Relaxed structures from a DFT study of the aqueous equilibrium [VO(O2)(OH)2]⁻ ⇌ [VO2(O2)(OH)]²⁻ + H⁺; ligand, in any protonation state: peroxide

They can include metastable forms and fragments. Learned potentials proposed many of the starting structures.

A dissolved species (1 H, 5 O and 1 V atoms, charge -2, singlet), relaxed in B3LYP-D4 in a continuum of water:
7
pbc="F F F"
V -0.374 0.259 -0.149
O 1.233 0.51 0.858
O 0.498 1.749 0.609
O -1.878 0.276 0.537
O 0.011 -1.61 -0.132
O -0.434 0.625 -1.762
H 0.943 -1.809 0.04

A dissolved species (1 H, 5 O and 1 V atoms, charge -2, singlet), relaxed in B3LYP-D4 in a continuum of water:
7
pbc="F F F"
V 0.094 -0.311 0.152
O -1.721 -0.308 -0.478
O -1.309 -1.565 0.143
O 1.32 -1.052 -0.671
O 0.133 1.483 -0.523
O 0.477 -0.122 1.749
H 1.006 1.876 -0.372

A dissolved species (1 H, 5 O and 1 V atoms, charge -2, singlet), relaxed in B3LYP-D4 in a continuum of water:
7
pbc="F F F"
V 0.444 -0.422 -0.617
O -1.245 0.988 1.006
O -0.898 -0.397 0.737
O 0.724 -2.054 -0.834
O 1.803 0.377 -0.047
O -0.157 0.298 -2.005
H -0.67 1.209 1.761

A dissolved species with 12 outer waters (25 H, 17 O and 1 V atoms, charge -2, singlet), relaxed in B3LYP-D4 in a continuum of water:
43
pbc="F F F"
V 0.563 0.478 1.105
O 1.969 0.933 2.32
O 1.381 2.087 1.653
O -1.032 0.687 1.484
O 0.819 -1.343 1.548
O 0.81 0.467 -0.531
H 1.749 -1.627 1.409
O 3.479 -1.931 0.574
H 3.079 -1.91 -0.322
H 3.86 -1.03 0.673
O -2.717 0.833 -0.66
H -2.425 0.064 -1.212
H -2.106 0.812 0.119
O 0.878 2.464 -2.357
H 0.862 1.677 -1.76
H -0.036 2.816 -2.264
O 4.318 0.736 0.973
H 4.135 1.358 0.245
H 3.506 0.814 1.537
O 2.951 3.066 -0.421
H 2.426 2.743 0.349
H 2.317 2.999 -1.164
O -1.104 -2.727 2.973
H -1.851 -2.091 2.933
H -0.376 -2.264 2.497
O -4.812 -0.417 0.653
H -4.975 -1.248 0.182
H -4.124 0.048 0.116
O -0.168 -2.811 -0.583
H 0.081 -2.305 0.23
H 0.59 -2.637 -1.176
O 2.051 -1.566 -1.816
H 2.403 -1.323 -2.685
H 1.634 -0.745 -1.447
O -3.022 -0.646 2.821
H -2.305 -0.105 2.416
H -3.71 -0.669 2.12
O -1.966 -1.378 -2.082
H -1.34 -1.895 -1.512
H -1.441 -1.133 -2.859
O -1.821 3.14 -1.897
H -2.173 2.31 -1.487
H -2.356 3.27 -2.694

A dissolved species with 12 outer waters (25 H, 17 O and 1 V atoms, charge -2, singlet), relaxed in B3LYP-D4 in a continuum of water:
43
pbc="F F F"
V 0.827 0.437 -0.525
O 2.589 1.176 -0.614
O 1.536 2.184 -0.655
O -0.312 0.653 0.676
O 1.591 -1.219 -0.045
O 0.103 0.097 -1.962
H 2.17 -1.147 0.744
O -2.173 -1.408 -2.243
H -1.842 -2.334 -2.151
H -1.359 -0.853 -2.156
O -1.105 -3.924 -1.786
H -1.761 -4.624 -1.653
H -0.812 -3.666 -0.871
O 0.093 5.334 2.486
H 0.678 6.025 2.829
H 0.691 4.568 2.302
O -0.369 -2.956 0.651
H 0.369 -2.334 0.409
H -1.143 -2.364 0.758
O 4.156 1.576 1.539
H 3.624 2.255 1.995
H 3.632 1.439 0.705
O 0.015 0.346 -4.745
H 0.121 0.286 -3.77
H -0.844 -0.1 -4.91
O 0.785 0.816 3.161
H 0.301 0.712 2.304
H 1.552 0.214 3.059
O -2.505 -0.962 -4.936
H -2.46 -1.188 -3.973
H -2.439 -1.813 -5.395
O -2.46 -0.995 0.547
H -1.728 -0.331 0.628
H -2.531 -1.14 -0.423
O 1.719 3.185 1.968
H 1.403 2.406 2.483
H 1.62 2.902 1.028
O -4.817 -0.061 1.598
H -3.969 -0.409 1.226
H -5.114 -0.748 2.214
O 3.017 -0.75 2.403
H 3.591 -1.335 2.919
H 3.562 0.048 2.182
